Relaxed point defects in Li3In3Cd6Te4Se8 (P-4)

Each is one defect in a periodic cell, named by the atoms that it adds and removes. Nearby atoms may have rearranged, and its site needn't be the most stable one. Unless it was free, the lattice is the bulk crystal's, which may come from another functional.

One Cd vacancy (Cd23In12Li12Se32Te16), relaxed in r2SCAN+rVV10:
95
Lattice="12.37 0 0 0 12.37 0 0 0 18.2775" pbc="T T T"
Li 0.023 0.034 0.021
In 3.054 3.119 0.001
In 9.284 9.3 0.022
Li 6.163 12.347 0.015
Li 0.033 6.295 0.118
In 3.039 9.29 0.069
Te 7.602 1.586 1.592
Te 4.695 4.704 1.612
Te 7.615 7.755 1.641
Te 10.927 10.863 1.646
Te 1.444 1.598 1.703
Te 10.97 4.607 1.651
Te 4.763 10.771 1.705
Te 1.344 7.947 1.865
In 3.29 0.189 3.221
In 3.009 6.186 3.247
In 9.303 6.198 3.21
In 9.294 0.109 3.259
Li 6.301 3.258 3.254
Li 6.195 9.23 3.443
Li 12.231 3.004 3.491
Li 12.16 9.499 3.647
Se 4.934 1.641 4.579
Se 7.756 10.808 4.605
Se 1.527 4.58 4.684
Se 7.755 4.688 4.674
Se 4.589 7.705 4.687
Se 10.798 7.703 4.726
Se 10.897 1.349 4.796
Se 1.779 11.454 5.165
Cd 3.135 2.907 6.017
Cd 9.303 2.974 6.005
Cd 6.118 6.123 6.184
Cd 0.057 6.199 6.177
Cd 9.273 9.333 6.245
Cd 6.317 12.361 6.156
Cd 3.2 9.327 6.25
Se 1.591 0.797 6.847
Se 10.976 10.889 7.435
Se 4.558 4.508 7.617
Se 10.818 4.599 7.574
Se 7.68 7.702 7.633
Se 1.514 7.833 7.649
Se 7.749 1.594 7.678
Se 4.869 10.745 7.683
Cd 3.095 12.243 8.902
Cd 9.348 12.243 8.911
Cd 3.074 6.202 9.002
Cd 9.255 6.158 9.053
Cd 12.196 9.354 9.118
Cd 6.154 3.064 9.181
Cd 6.278 9.186 9.301
Cd 11.985 3.372 9.51
Se 4.501 1.475 10.521
Se 10.75 1.429 10.643
Se 1.589 4.643 10.603
Se 7.741 4.624 10.621
Se 4.583 7.661 10.632
Se 10.774 7.683 10.617
Se 1.554 10.832 10.553
Se 7.817 10.856 10.629
Cd 6.128 12.353 12.011
Cd 3.09 3.039 12.131
Cd 0.017 6.211 12.104
Cd 6.18 6.154 12.117
Cd 3.06 9.286 12.088
Cd 0.058 12.346 12.114
Cd 9.224 3.033 12.15
Cd 9.28 9.258 12.154
Se 7.638 1.502 13.602
Se 4.631 4.606 13.616
Se 10.832 4.621 13.569
Se 1.533 7.739 13.627
Se 7.681 7.73 13.633
Se 4.636 10.817 13.586
Se 10.863 10.812 13.62
Se 1.521 1.554 13.653
Li 3.088 6.177 14.887
Li 9.291 6.191 14.856
Li 3.099 12.36 14.88
Li 9.267 12.362 14.854
In 6.165 3.076 15.09
In 12.345 3.12 15.086
In 6.148 9.288 15.084
In 12.366 9.271 15.102
Te 10.792 1.42 16.628
Te 7.762 4.767 16.607
Te 7.75 10.951 16.634
Te 4.58 1.425 16.664
Te 1.53 4.81 16.662
Te 4.563 7.633 16.673
Te 10.795 7.599 16.665
Te 1.573 10.956 16.653
Li 6.198 6.209 18.25
In 9.287 3.11 18.271
